Relaxed structures from a DFT study of interstitial H next to interstitial O in SiGe (F-43m)

They can include metastable forms and reference structures, such as a clean host or a free molecule. Learned potentials proposed many of the starting structures, and made any amorphous part.

A periodic cell (Ge128HOSi128, charge +1), relaxed in HSE06:
258
Lattice="-11.1025 11.1025 11.1025 11.1025 -11.1025 11.1025 11.1025 11.1025 -11.1025" pbc="T T T"
Ge 8.328 8.329 -8.33
Si 9.714 6.941 -6.943
Si 15.263 6.938 -6.939
Si 9.715 12.486 -6.943
Si 6.943 15.254 -6.934
Ge 13.877 5.55 -5.552
Ge 11.1 8.327 -5.555
Ge 8.317 11.103 -5.562
Ge 8.329 5.558 -5.549
Ge 5.553 8.329 -5.548
Si 15.265 4.164 -4.163
Si 6.939 6.941 -4.161
Si 12.486 6.936 -4.168
Si 4.161 9.715 -4.162
Si 9.696 9.711 -4.182
Si 6.933 12.485 -4.166
Si 4.162 15.257 -4.158
Ge 2.784 2.777 -2.774
Ge 13.881 2.778 -2.772
Ge 5.55 5.552 -2.778
Ge 11.101 5.55 -2.776
Ge 2.773 8.329 -2.773
Ge 8.328 8.326 -2.773
Ge 13.872 8.326 -2.783
Ge 5.549 11.099 -2.775
Ge 11.071 11.105 -2.806
Ge 2.772 13.872 -2.772
Ge 8.317 13.869 -2.776
Ge 5.54 16.578 -2.699
Si 4.166 1.386 -1.386
Si 9.711 1.39 -1.388
Si 15.269 1.388 -1.386
Si 1.388 4.164 -1.389
Si 6.936 4.161 -1.392
Si 12.49 4.165 -1.387
Si 4.16 6.938 -1.389
Si 9.715 6.935 -1.386
Si 15.261 6.939 -1.392
Si 1.385 9.715 -1.385
Si 6.936 9.711 -1.388
Si 12.437 9.706 -1.437
Si 4.163 12.485 -1.385
Si 9.699 12.484 -1.396
Si 1.389 15.266 -1.388
Si 4.163 18.039 -1.382
Si 6.942 15.218 -1.34
Ge 2.775 0 -0.001
Ge 8.329 0.005 0.004
Ge 13.892 0.003 0.014
Ge 5.553 2.775 0
Ge 11.101 2.779 -0.001
Ge 16.656 2.774 0
Ge 8.326 5.548 -0.002
Ge 2.775 5.55 0
Ge 13.882 5.551 0.002
Ge -0.002 8.324 0.001
Ge 5.55 8.323 -0.001
Ge 11.103 8.323 0.004
Ge 2.776 11.098 0.001
Ge 8.322 11.097 0.001
Ge 5.547 13.847 0.031
Ge 0.003 13.876 0.002
Ge 2.772 16.653 0.004
Ge 0.004 19.428 -0.003
Si 4.161 -1.385 1.39
Si 9.713 -1.383 1.392
Si 15.273 -1.387 1.394
Si 1.386 1.389 1.386
Si 6.94 1.392 1.39
Si 12.488 1.388 1.387
Si 18.045 1.386 1.385
Si 4.163 4.163 1.386
Si 9.718 4.168 1.388
Si 15.265 4.158 1.387
Si 1.387 6.937 1.39
Si 6.938 6.936 1.385
Si 12.507 6.943 1.395
Si -1.38 9.721 1.394
Si 4.164 9.711 1.388
Si 9.71 9.71 1.386
Si 1.394 12.491 1.387
Si 6.94 12.47 1.407
Si -1.382 15.265 1.389
Si 4.163 15.264 1.391
Si 1.387 18.041 1.39
Si -1.385 20.817 1.383
Ge 2.775 -2.776 2.776
Ge 8.309 -2.758 2.775
Ge 13.881 -2.77 2.781
Ge 0.001 -0.002 2.772
Ge 5.547 0.007 2.775
Ge 11.102 0.003 2.778
Ge 16.657 0.001 2.775
Ge -2.773 2.772 2.773
Ge 2.778 2.773 2.772
Ge 8.331 2.78 2.776
Ge 13.876 2.774 2.775
Ge 0.012 5.536 2.777
Ge 16.657 5.536 2.779
Ge 5.552 5.55 2.773
Ge 11.109 5.555 2.777
Ge -2.737 8.282 2.76
Ge 2.778 8.324 2.775
Ge 8.325 8.323 2.775
Ge 0.014 11.1 2.778
Ge 5.549 11.09 2.787
Ge 11.091 11.107 2.77
Ge -2.766 13.889 2.799
Ge 2.776 13.878 2.779
Ge 8.322 13.875 2.782
Ge 0.001 16.654 2.779
Ge 5.548 16.653 2.779
Si 15.265 -4.157 4.168
Si 9.687 -4.136 4.167
Si 1.387 -1.389 4.161
Si 6.928 -1.377 4.165
Si 12.489 -1.385 4.165
Si 18.038 -1.389 4.158
Si 4.162 1.39 4.163
Si 9.715 1.391 4.164
Si 15.264 1.386 4.161
Si 1.395 4.154 4.165
Si 6.941 4.165 4.161
Si 12.492 4.162 4.164
Si -1.363 6.911 4.183
Si 4.166 6.938 4.161
Si 9.716 6.939 4.161
Si 1.396 9.711 4.168
Si 6.94 9.709 4.168
Si 12.481 9.718 4.154
Si -1.374 12.476 4.169
Si 4.164 12.49 4.165
Si 9.71 12.49 4.168
Si 1.387 15.264 4.165
Si 6.936 15.266 4.166
Si -3.923 9.423 4.476
Ge 5.551 -2.777 5.549
Ge 2.777 -0.003 5.547
Ge 8.326 0.003 5.549
Ge 0.007 2.763 5.547
Ge 5.553 2.778 5.547
Ge 2.78 5.55 5.546
Ge 8.328 5.552 5.55
Ge 11.101 8.327 5.55
Ge 8.325 -5.552 5.551
Ge 13.874 -5.543 5.553
Ge 11.1 -2.771 5.551
Ge 13.878 0 5.552
Ge 11.104 2.776 5.553
Ge 16.649 2.77 5.552
Ge -2.758 5.517 5.565
Ge 13.881 5.55 5.552
Ge 0.019 8.319 5.561
Ge 5.55 8.327 5.551
Ge -2.678 11.085 5.636
Ge 2.778 11.105 5.554
Ge 8.325 11.1 5.554
Ge 0.002 13.878 5.556
Ge 5.55 13.878 5.553
Ge -5.491 8.127 5.726
Si 9.713 -6.94 6.943
Si 6.937 -4.165 6.938
Si 12.487 -4.158 6.943
Si 4.161 -1.392 6.934
Si 9.714 -1.384 6.937
Si 1.388 1.38 6.933
Si 6.939 1.391 6.934
Si 12.49 1.386 6.939
Si -1.372 4.139 6.948
Si 4.167 4.168 6.93
Si 9.716 4.165 6.938
Si 1.4 6.93 6.945
Si 6.943 6.946 6.933
Si 12.489 6.937 6.933
Si -6.903 9.697 6.938
Si 4.166 9.718 6.938
Si 9.716 9.716 6.939
Si -4.168 12.472 6.927
Si 1.392 12.49 6.945
Si 6.938 12.492 6.94
Si -1.39 15.266 6.937
Si -1.321 9.689 7.009
Si -4.104 6.802 7.082
Ge 8.325 -8.325 8.328
Ge 5.55 -5.55 8.326
Ge 11.102 -5.551 8.327
Ge 8.329 -2.777 8.32
Ge 5.547 0.003 8.315
Ge 11.103 -0.001 8.325
Ge 2.768 2.787 8.31
Ge 8.325 2.777 8.324
Ge 0.001 5.55 8.328
Ge 11.103 5.55 8.327
Ge 5.548 5.566 8.313
Ge 2.779 8.335 8.325
Ge 8.329 8.327 8.327
Ge 13.877 8.322 8.317
Ge -5.542 11.097 8.335
Ge 5.553 11.104 8.327
Ge -2.783 13.876 8.316
Ge -2.751 8.311 8.37
Ge 0.036 11.107 8.369
Si 6.936 -6.937 9.715
Si 9.712 -4.162 9.714
Si 6.936 -1.385 9.697
Si 4.152 1.397 9.688
Si 9.72 1.392 9.71
Si 1.386 4.165 9.712
Si 6.941 4.189 9.691
Si -1.369 6.926 9.745
Si 9.717 6.938 9.715
Si 4.166 6.952 9.707
Si -9.71 9.715 9.711
Si -4.157 9.709 9.727
Si 1.41 9.713 9.739
Si 6.942 9.717 9.713
Ge 2.686 0.03 11.014
Ge 11.101 -8.324 11.101
Ge 8.322 -5.546 11.101
Ge 5.552 -2.765 11.087
Ge 8.334 -0.014 11.085
Ge -0.031 2.79 11.084
Ge 5.529 2.818 11.061
Ge -2.784 5.548 11.115
Ge 2.766 5.575 11.086
Ge 8.327 5.551 11.105
Ge -5.556 8.327 11.108
Ge 0.008 8.333 11.118
Ge 5.554 8.332 11.1
Ge 8.333 11.103 11.098
Si 4.055 -1.377 12.363
Si 6.989 1.464 12.417
Si 9.711 -6.937 12.49
Si 6.921 -4.166 12.492
Si 1.344 1.404 12.467
Si -1.401 4.168 12.499
Si 4.15 4.199 12.475
Si -4.17 6.941 12.496
Si 1.388 6.948 12.5
Si 6.941 6.944 12.486
Ge 5.197 0.369 13.514
Ge 2.645 2.901 13.826
Ge 2.795 -2.759 13.891
Ge -0.044 5.595 13.875
Ge 5.547 5.564 13.874
O 5.857 -0.768 14.935
Si 4.014 1.568 15.218
Si 4.194 -4.172 15.28
Si 1.318 4.233 15.277
Si 6.937 4.181 15.263
H 5.131 -0.777 15.584
Ge 2.787 0 16.622
Ge 5.551 2.781 16.631
Ge -0.002 2.774 16.655
Si 1.406 1.39 18.039
Si 4.164 4.163 18.037
Ge 0.008 -0.001 19.422
Si -1.383 1.39 20.812

A periodic cell (Ge128HOSi128, charge -1), relaxed in HSE06:
258
Lattice="-11.1025 11.1025 11.1025 11.1025 -11.1025 11.1025 11.1025 11.1025 -11.1025" pbc="T T T"
Ge 8.324 8.326 -8.325
Ge 13.873 8.328 -8.327
Si 6.938 9.714 -6.936
Ge 8.324 5.551 -5.55
Ge 11.101 8.326 -5.551
Ge 8.327 11.103 -5.55
Ge 5.547 8.331 -5.547
Si 4.168 4.167 -4.158
Si 6.94 6.942 -4.163
Si 12.492 6.935 -4.168
Si 4.165 9.722 -4.153
Si 9.719 9.717 -4.162
Si 6.937 12.495 -4.169
Ge 2.787 2.78 -2.763
Ge 8.328 2.777 -2.777
Ge 16.656 5.547 -2.782
Ge 5.553 5.558 -2.771
Ge 11.099 5.554 -2.777
Ge 2.777 8.331 -2.768
Ge 8.318 8.337 -2.776
Ge 13.88 8.322 -2.776
Ge 5.548 11.126 -2.768
Ge 8.328 13.855 -2.763
Si 4.008 12.513 -1.533
Si 4.169 1.388 -1.383
Si 1.387 4.168 -1.386
Si 6.941 4.166 -1.387
Si 12.49 4.162 -1.392
Si 4.169 6.947 -1.378
Si 9.712 6.944 -1.389
Si 1.404 9.723 -1.369
Si 6.937 9.718 -1.372
Si 12.492 9.708 -1.389
Si 9.726 12.454 -1.388
Si 6.951 15.249 -1.371
Ge 5.156 14.149 -0.271
Ge 2.777 0.002 0.005
Ge 19.412 0.017 -0.003
Ge -0.001 2.779 0.001
Ge 5.549 2.779 -0.001
Ge 11.102 2.775 -0.003
Ge 16.652 2.777 -0.004
Ge 13.89 5.538 -0.004
Ge 2.773 5.558 0
Ge 8.326 5.555 0.001
Ge 0.004 8.328 0
Ge 5.546 8.338 0.018
Ge 11.129 8.298 0.005
Ge 8.417 11.004 0.003
Ge 2.807 11.11 0.013
Ge 2.665 16.764 -0.031
H 7.751 13.678 0.2
O 5.661 12.928 0.95
Si 7.234 12.607 1.271
Si 4.163 -1.388 1.389
Si 15.27 -1.382 1.389
Si 20.788 -1.361 1.391
Si 1.386 1.391 1.389
Si 6.934 1.386 1.376
Si 12.489 1.387 1.385
Si 18.036 1.4 1.389
Si -1.384 4.17 1.39
Si 4.16 4.167 1.387
Si 9.714 4.163 1.383
Si 15.271 4.158 1.388
Si 6.942 6.942 1.393
Si 12.51 6.919 1.386
Si 1.4 6.953 1.395
Si 9.752 9.647 1.417
Si -1.383 9.716 1.39
Si 4.245 9.773 1.439
Si 1.398 12.497 1.382
Si -1.388 15.264 1.391
Si 4.008 15.412 1.365
Si 1.319 18.104 1.392
Ge 8.327 -2.777 2.776
Ge 13.884 -2.768 2.775
Ge -0.004 0.004 2.777
Ge 5.555 -0.001 2.772
Ge 11.099 -0.001 2.771
Ge 16.658 0.004 2.777
Ge -2.774 2.782 2.777
Ge 2.774 2.778 2.777
Ge 8.309 2.779 2.759
Ge 13.879 2.771 2.773
Ge 11.109 5.543 2.773
Ge 0.007 5.559 2.775
Ge 5.545 5.557 2.775
Ge -2.772 8.328 2.777
Ge 8.331 8.301 2.81
Ge 2.803 8.359 2.757
Ge 0.01 11.106 2.772
Ge 5.766 11.104 2.774
Ge 11.105 11.092 2.786
Ge -2.775 13.875 2.778
Ge 2.807 13.865 2.768
Ge 0.002 16.648 2.78
Ge 5.548 16.646 2.752
Si 9.686 1.385 4.136
Si 4.244 12.439 4.105
Si 15.265 -4.161 4.167
Si 1.387 -1.386 4.164
Si 6.938 -1.391 4.164
Si 12.489 -1.388 4.162
Si -1.389 1.391 4.166
Si 4.167 1.387 4.157
Si 15.265 1.387 4.164
Si -4.163 4.167 4.166
Si 1.385 4.164 4.167
Si 6.93 4.164 4.159
Si 12.49 4.158 4.158
Si -1.385 6.94 4.167
Si 4.159 6.947 4.164
Si 9.723 6.917 4.173
Si 6.939 9.649 4.229
Si 1.402 9.719 4.159
Si -1.383 12.488 4.163
Si 1.404 15.247 4.156
Si -4.164 15.265 4.163
Si 6.937 15.251 4.161
Si -1.388 18.037 4.164
Si 4.165 18.032 4.156
Ge 5.547 -2.78 5.547
Ge 2.782 0.001 5.544
Ge 13.873 0.001 5.55
Ge 11.057 2.779 5.51
Ge 2.774 5.554 5.55
Ge 13.875 5.559 5.54
Ge 0.008 8.331 5.547
Ge 2.803 11.121 5.52
Ge 0.004 13.878 5.55
Ge 5.546 13.861 5.541
Ge 2.777 16.646 5.548
Ge 13.88 -5.55 5.556
Ge 11.101 -2.775 5.552
Ge 8.324 -0.002 5.552
Ge -0.003 2.777 5.556
Ge 5.548 2.775 5.552
Ge 16.648 2.781 5.55
Ge 8.317 5.544 5.555
Ge -2.776 5.553 5.556
Ge 5.551 8.283 5.595
Ge 11.102 8.324 5.554
Ge -2.772 11.102 5.551
Ge 8.331 11.068 5.578
Ge -5.552 13.879 5.553
Si 6.94 -4.163 6.936
Si 12.492 -4.159 6.943
Si 4.162 -1.391 6.937
Si 9.715 -1.388 6.943
Si 1.399 1.386 6.93
Si 6.935 1.386 6.939
Si 12.421 1.384 6.877
Si -1.398 4.155 6.95
Si 4.16 4.163 6.942
Si 9.698 4.158 6.934
Si 15.261 4.182 6.927
Si 1.384 6.936 6.942
Si 12.488 6.941 6.937
Si -4.172 6.951 6.927
Si -1.385 9.711 6.939
Si 4.159 9.714 6.931
Si -4.161 12.491 6.938
Si 1.4 12.484 6.925
Si 6.942 12.485 6.936
Si -1.386 15.265 6.936
Si 4.169 15.257 6.932
Si 6.934 6.909 6.969
Si 9.723 9.705 6.961
Ge 13.768 2.807 8.217
Ge 11.099 -5.55 8.324
Ge 8.324 -2.776 8.327
Ge 0.019 0.003 8.315
Ge 5.548 -0.002 8.327
Ge 11.105 -0.004 8.333
Ge 2.771 2.777 8.329
Ge 8.323 2.769 8.331
Ge -0.005 5.547 8.331
Ge 5.55 5.53 8.348
Ge -5.532 5.555 8.323
Ge 11.075 5.564 8.314
Ge -2.776 8.322 8.325
Ge 2.774 8.329 8.324
Ge 8.317 8.323 8.335
Ge -5.549 11.104 8.326
Ge 0.007 11.103 8.319
Ge 5.545 11.103 8.322
Ge 2.773 13.878 8.321
Si 9.714 -9.71 9.715
Si 6.941 -6.939 9.712
Si 4.168 -4.169 9.711
Si 9.716 -4.161 9.716
Si 6.939 -1.388 9.715
Si 4.159 1.386 9.716
Si 9.714 1.385 9.716
Si 6.937 4.148 9.73
Si 1.377 4.155 9.724
Si 12.454 4.182 9.696
Si -1.398 6.929 9.723
Si 4.16 6.937 9.715
Si 9.698 6.945 9.72
Si -6.944 6.951 9.697
Si -9.715 9.72 9.72
Si -4.163 9.713 9.711
Si 1.385 9.712 9.714
Si 6.93 9.719 9.714
Si -1.384 12.488 9.708
Si 4.16 12.491 9.711
Ge 8.328 -5.55 11.101
Ge 5.551 -2.777 11.102
Ge 2.77 -0.001 11.103
Ge 8.327 -0.003 11.105
Ge -0.018 2.768 11.11
Ge 5.547 2.766 11.112
Ge 11.101 2.777 11.101
Ge -2.775 5.539 11.126
Ge 2.771 5.55 11.102
Ge 8.323 5.547 11.109
Ge -5.557 8.328 11.097
Ge -0.002 8.322 11.101
Ge 5.548 8.327 11.103
Ge 11.057 8.369 11.1
Ge -2.774 11.101 11.097
Ge 2.774 11.102 11.1
Si 6.941 -4.162 12.49
Si 4.162 -1.387 12.488
Si 1.38 1.385 12.494
Si 6.939 1.384 12.494
Si -1.376 4.164 12.526
Si 4.159 4.163 12.492
Si -4.165 6.944 12.486
Si 1.399 6.949 12.492
Si 6.935 6.939 12.492
Si -1.389 9.712 12.487
Ge 5.553 -5.55 13.877
Ge 2.777 -2.776 13.875
Ge 5.55 0 13.878
Ge 2.77 2.775 13.879
Ge 0.019 5.563 13.875
Ge 5.548 5.551 13.88
Ge -2.686 2.773 13.977
Si 4.164 -4.158 15.259
Si 1.393 -1.392 15.27
Si 6.94 -1.383 15.262
Si -1.351 1.359 15.334
Si 4.162 1.391 15.265
Si 1.389 4.165 15.272
Si -1.384 6.938 15.263
Ge 5.551 -2.766 16.645
Ge -2.784 5.552 16.643
Ge 2.777 0.003 16.654
Ge 0.026 2.771 16.683
Si 4.164 -1.381 18.036
Si -1.391 4.164 18.037
Si 1.407 1.39 18.062
Ge 2.772 -2.764 19.422
Ge 0.006 0.003 19.438
Ge -2.776 2.775 19.426

A periodic cell (Ge128HOSi128, charge +1), relaxed in DD-r2SCAN (7.7% exact exchange):
258
Lattice="-11.0769 11.0769 11.0769 11.0769 -11.0769 11.0769 11.0769 11.0769 -11.0769" pbc="T T T"
Si 9.691 6.926 -6.927
Si 15.228 6.923 -6.923
Si 9.693 12.458 -6.928
Si 6.927 15.22 -6.918
Ge 8.297 11.078 -5.55
Ge 8.31 5.546 -5.537
Ge 13.845 5.538 -5.54
Ge 5.54 8.311 -5.536
Ge 11.075 8.309 -5.543
Si 15.229 4.155 -4.154
Si 6.923 6.926 -4.152
Si 12.457 6.92 -4.16
Si 4.152 9.693 -4.153
Si 9.673 9.689 -4.173
Si 6.917 12.457 -4.158
Si 4.153 15.222 -4.149
Ge 2.777 2.772 -2.768
Ge 13.849 2.772 -2.766
Ge 5.537 5.54 -2.772
Ge 11.076 5.538 -2.77
Ge 2.766 8.31 -2.768
Ge 8.308 8.308 -2.768
Ge 13.84 8.308 -2.778
Ge 5.536 11.074 -2.769
Ge 11.045 11.08 -2.801
Ge 2.766 13.841 -2.767
Ge 8.298 13.838 -2.77
Ge 5.527 16.539 -2.692
Si 4.156 1.384 -1.384
Si 9.688 1.388 -1.386
Si 15.233 1.385 -1.384
Si 1.384 4.156 -1.386
Si 6.92 4.152 -1.39
Si 12.461 4.156 -1.385
Si 4.151 6.923 -1.387
Si 9.692 6.92 -1.383
Si 15.225 6.924 -1.389
Si 1.382 9.694 -1.382
Si 6.92 9.69 -1.385
Si 12.408 9.685 -1.435
Si 4.154 12.457 -1.382
Si 9.677 12.456 -1.394
Si 1.385 15.231 -1.386
Si 4.153 17.997 -1.378
Si 6.926 15.183 -1.337
Ge 2.769 0.001 -0.001
Ge 8.309 0.005 0.003
Ge 13.859 0.004 0.012
Ge 5.54 2.77 -0.001
Ge 11.075 2.773 -0.002
Ge 16.618 2.769 -0.001
Ge 2.769 5.538 -0.001
Ge 8.306 5.536 -0.004
Ge 13.85 5.539 0.001
Ge -0.002 8.306 0
Ge 5.537 8.305 -0.002
Ge 11.078 8.305 0.004
Ge 2.769 11.073 0
Ge 8.303 11.072 0.001
Ge 0.003 13.845 0.001
Ge 5.534 13.815 0.031
Ge 2.765 16.615 0.004
Ge 0.003 19.384 -0.004
Si 4.151 -1.381 1.386
Si 9.691 -1.379 1.388
Si 15.238 -1.383 1.389
Si 1.383 1.387 1.382
Si 6.924 1.39 1.386
Si 12.459 1.386 1.383
Si 18.004 1.384 1.381
Si 15.23 4.149 1.383
Si 4.154 4.154 1.382
Si 9.696 4.159 1.384
Si 1.384 6.922 1.386
Si 6.922 6.921 1.381
Si 12.479 6.928 1.391
Si -1.376 9.699 1.39
Si 4.154 9.69 1.384
Si 9.688 9.688 1.382
Si 6.924 12.442 1.404
Si 1.39 12.463 1.383
Si -1.378 15.231 1.385
Si 4.153 15.229 1.388
Si 1.384 18.001 1.386
Ge 2.769 -2.769 2.769
Ge 8.29 -2.751 2.768
Ge 13.849 -2.763 2.774
Ge 19.386 -2.766 2.765
Ge 0.001 -0.001 2.765
Ge 5.534 0.008 2.767
Ge 11.077 0.004 2.771
Ge 16.618 0.002 2.767
Ge -2.767 2.766 2.766
Ge 2.771 2.767 2.765
Ge 8.312 2.774 2.769
Ge 13.843 2.768 2.768
Ge 0.011 5.524 2.769
Ge 5.539 5.538 2.766
Ge 11.084 5.544 2.77
Ge 16.619 5.524 2.772
Ge -2.734 8.267 2.755
Ge 2.771 8.306 2.768
Ge 8.305 8.305 2.768
Ge 0.014 11.075 2.771
Ge 5.536 11.065 2.78
Ge 11.065 11.082 2.763
Ge 2.769 13.847 2.772
Ge 8.303 13.844 2.775
Ge -2.759 13.858 2.792
Ge 0.001 16.617 2.771
Ge 5.536 16.615 2.772
Si 17.996 -1.385 4.148
Si 15.229 1.383 4.15
Si 12.453 9.697 4.144
Si 9.664 -4.125 4.157
Si 15.23 -4.147 4.158
Si 1.384 -1.385 4.15
Si 6.912 -1.373 4.154
Si 12.461 -1.381 4.154
Si 4.152 1.388 4.152
Si 9.693 1.389 4.153
Si 1.391 4.146 4.154
Si 6.925 4.157 4.151
Si 12.464 4.154 4.154
Si -1.36 6.897 4.172
Si 4.156 6.923 4.15
Si 9.693 6.924 4.15
Si 1.393 9.689 4.158
Si 6.924 9.687 4.158
Si -1.371 12.448 4.158
Si 4.154 12.462 4.155
Si 9.688 12.462 4.158
Si 1.384 15.229 4.154
Si 6.92 15.231 4.156
Si -3.918 9.403 4.463
Ge 8.306 -5.538 5.538
Ge 13.842 -5.529 5.539
Ge 5.538 -2.77 5.536
Ge 11.074 -2.764 5.537
Ge 2.771 -0.003 5.533
Ge 8.307 0.004 5.536
Ge 13.846 0.001 5.538
Ge 0.007 2.758 5.533
Ge 5.54 2.772 5.533
Ge 11.078 2.77 5.539
Ge 16.611 2.764 5.538
Ge 2.773 5.538 5.532
Ge 8.309 5.54 5.536
Ge 13.849 5.539 5.538
Ge 0.019 8.3 5.547
Ge 5.538 8.308 5.538
Ge 11.076 8.309 5.536
Ge 2.771 11.08 5.54
Ge 8.306 11.076 5.541
Ge 0.002 13.846 5.543
Ge 5.537 13.847 5.54
Ge -2.751 5.504 5.552
Ge -2.676 11.06 5.618
Ge -5.477 8.107 5.715
Si 9.69 -6.923 6.927
Si 6.921 -4.155 6.921
Si 12.458 -4.147 6.926
Si 4.151 -1.388 6.917
Si 9.691 -1.38 6.92
Si 1.385 1.378 6.916
Si 6.923 1.389 6.917
Si 12.461 1.383 6.922
Si -1.368 4.13 6.932
Si 4.157 4.159 6.913
Si 9.693 4.156 6.921
Si 1.397 6.915 6.928
Si 6.927 6.93 6.916
Si 12.46 6.922 6.917
Si -6.887 9.674 6.923
Si 4.157 9.696 6.921
Si 9.694 9.694 6.922
Si -4.159 12.444 6.91
Si 1.389 12.462 6.929
Si 6.922 12.464 6.923
Si -1.387 15.231 6.92
Si -1.32 9.668 6.989
Si -4.094 6.785 7.066
Ge 8.305 -8.305 8.309
Ge 5.537 -5.536 8.306
Ge 11.076 -5.537 8.307
Ge 8.31 -2.77 8.3
Ge 5.534 0.004 8.295
Ge 11.077 -0.001 8.305
Ge 2.762 2.781 8.29
Ge 8.306 2.771 8.304
Ge 0.002 5.538 8.308
Ge 11.077 5.538 8.307
Ge 5.535 5.553 8.293
Ge -2.744 8.293 8.35
Ge 2.772 8.316 8.305
Ge 8.31 8.309 8.307
Ge 13.845 8.303 8.298
Ge -5.53 11.072 8.315
Ge 0.035 11.082 8.347
Ge 5.54 11.079 8.307
Ge -2.777 13.844 8.295
Si 6.919 -6.92 9.692
Si 9.689 -4.151 9.691
Si 6.921 -1.381 9.674
Si 4.142 1.395 9.664
Si 9.698 1.389 9.687
Si 1.383 4.157 9.689
Si 6.925 4.179 9.669
Si -1.366 6.911 9.722
Si 4.157 6.937 9.683
Si 9.695 6.923 9.691
Si -9.688 9.693 9.688
Si -4.148 9.687 9.704
Si 1.406 9.692 9.715
Si 6.926 9.696 9.689
Ge 2.679 0.031 10.987
Ge 5.517 2.81 11.037
Ge 11.076 -8.304 11.074
Ge 8.302 -5.532 11.075
Ge 5.539 -2.757 11.061
Ge 8.316 -0.013 11.059
Ge -0.031 2.785 11.058
Ge -2.778 5.535 11.089
Ge 8.308 5.539 11.078
Ge 2.76 5.563 11.06
Ge -5.543 8.309 11.081
Ge 0.008 8.314 11.091
Ge 5.541 8.313 11.074
Ge 8.313 11.078 11.071
Si 4.046 -1.37 12.333
Si 1.34 1.402 12.437
Si 6.975 1.458 12.391
Si 4.14 4.19 12.445
Si 9.688 -6.92 12.46
Si 6.905 -4.155 12.463
Si -1.398 4.159 12.469
Si -4.161 6.926 12.466
Si 1.385 6.933 12.471
Si 6.924 6.929 12.457
Si 9.695 9.693 12.456
Ge 5.185 0.369 13.482
Ge 2.639 2.895 13.793
Ge -0.044 5.583 13.842
Ge 5.534 5.552 13.842
Ge 2.791 -2.75 13.858
O 5.832 -0.779 14.896
Si 4.186 -4.162 15.245
Si 4.005 1.567 15.18
Si 1.314 4.224 15.241
Si 6.921 4.172 15.227
H 5.099 -0.796 15.537
Ge 2.783 0.001 16.583
Ge -0.002 2.769 16.616
Ge 5.538 2.775 16.591
Si 1.403 1.387 17.997
Si 4.154 4.154 17.995
Ge 0.008 0 19.376
Si -1.38 1.388 20.763
